Relaxed crystal structures

NaGaH4 (C2221), relaxed in r2SCAN:
{"group": "C222_1", "cell": {"a": 4.795, "b": 8.133, "c": 8.006}, "sites": [["Na", "4b", 0, 0.205, 0.25], ["Ga", "4a", 0.4448, 0, 0], ["H", "8c", 0.2518, -0.0186, 0.1598], ["H", "8c", 0.6338, 0.1593, 0.0125]]}

NaGeH3 (Pnma), relaxed in r2SCAN:
{"group": "Pnma", "cell": {"a": 7.855, "b": 5.069, "c": 6.593}, "sites": [["Na", "4c", 0.1982, 0.25, 0.1296], ["Ge", "4c", 0.026, 0.25, 0.6532], ["H", "4c", 0.2162, 0.25, 0.5671], ["H", "8d", 0.0696, 0.0225, 0.8166]]}

NaGaH8 (I-4), relaxed in r2SCAN:
{"group": "I-4", "cell": {"a": 6.086, "c": 8.004}, "sites": [["Na", "2a", 0, 0, 0], ["Ga", "2c", 0, 0.5, 0.25], ["H", "8g", 0.063, 0.2977, 0.1365], ["H", "4e", 0, 0, 0.4536], ["H", "4f", 0, 0.5, 0.7035]]}

NaGaH8 (C2221), relaxed in r2SCAN:
{"group": "C222_1", "cell": {"a": 8.744, "b": 7.427, "c": 8.699}, "sites": [["Na", "4b", 0, 0.2827, 0.25], ["Ga", "4a", 0.2394, 0, 0], ["H", "8c", 0.1383, 0.0771, 0.1344], ["H", "8c", 0.3453, 0.1561, -0.0634], ["H", "8c", 0.6957, 0.0462, 0.0167], ["H", "8c", 0.0256, 0.6744, 0.2843]]}

NaB2H7 (C2), relaxed in r2SCAN:
{"group": "C2", "cell": {"a": 7.732, "b": 4.268, "c": 6.055, "beta": 117.39}, "sites": [["Na", "2a", 0, 0, 0], ["B", "4c", -0.0808, 0.5448, 0.2984], ["H", "4c", 0.0421, 0.4936, 0.2328], ["H", "4c", -0.1879, 0.759, 0.1833], ["H", "4c", -0.1694, 0.3175, 0.3051], ["H", "2b", 0, 0.7139, 0.5]]}

NaGa2H7 (C2), relaxed in r2SCAN:
{"group": "C2", "cell": {"a": 8.87, "b": 5.01, "c": 7.071, "beta": 113.81}, "sites": [["Na", "2a", 0, 0, 0], ["Ga", "4c", -0.1104, 0.511, 0.2706], ["H", "4c", 0.0149, 0.3262, 0.2303], ["H", "4c", -0.1615, 0.7679, 0.1302], ["H", "4c", -0.2602, 0.3733, 0.293], ["H", "2b", 0, 0.6582, 0.5]]}

NaGa2H7 (P21), relaxed in r2SCAN:
{"group": "P2_1", "cell": {"a": 4.956, "b": 6.758, "c": 8.627, "beta": 90.8}, "sites": [["Na", "2a", 0.7073, 0, 0.7496], ["Ga", "2a", 0.8016, 0.1571, 0.1245], ["Ga", "2a", 0.8325, 0.8186, 0.3522], ["H", "2a", 0.941, 0.0874, 0.9721], ["H", "2a", 0.9944, 0.2467, 0.2501], ["H", "2a", 0.526, 0.2669, 0.1003], ["H", "2a", 0.7227, 0.9341, 0.4937], ["H", "2a", 0.7052, 0.6093, 0.3221], ["H", "2a", 0.1454, 0.8186, 0.3301], ["H", "2a", 0.6952, 0.9398, 0.199]]}

NaGa2H7 (C2/c), relaxed in r2SCAN:
{"group": "C2/c", "cell": {"a": 7.239, "b": 11.062, "c": 8.138, "beta": 111.47}, "sites": [["Na", "4e", 0, 0.8024, 0.25], ["Ga", "8f", 0.208, 0.0828, 0.2182], ["H", "8f", 0.2104, -0.0576, 0.2081], ["H", "8f", 0.3745, 0.1427, 0.3793], ["H", "8f", 0.1778, 0.1501, 0.0409], ["H", "4e", 0, 0.1234, 0.25]]}

NaGa2H7 (Pc), relaxed in r2SCAN:
{"group": "Pn", "cell": {"a": 5.107, "b": 7.002, "c": 8.352, "beta": 89.64}, "sites": [["Na", "2a", 0.75, 0.7507, 0.75], ["Ga", "2a", 0.7581, 0.933, 0.1372], ["Ga", "2a", 0.7785, 0.5621, 0.3465], ["H", "2a", 0.9028, 0.8929, 0.9753], ["H", "2a", 0.9317, 0.0225, 0.2702], ["H", "2a", 0.4734, 1.0116, 0.1225], ["H", "2a", 0.6437, 0.645, 0.4998], ["H", "2a", 0.6525, 0.3748, 0.2794], ["H", "2a", 0.0852, 0.5517, 0.3474], ["H", "2a", 0.6915, 0.708, 0.1979]]}

NaGaH4 (Ama2), relaxed in r2SCAN:
{"group": "Ama2", "cell": {"a": 7.971, "b": 8.065, "c": 4.9}, "sites": [["Na", "4a", 0, 0, 0], ["Ga", "4b", 0.25, 0.1998, 0.4866], ["H", "4b", 0.25, 0.3731, 0.3308], ["H", "4b", 0.25, 0.0562, 0.2667], ["H", "8c", -0.0856, 0.3056, 0.1668]]}
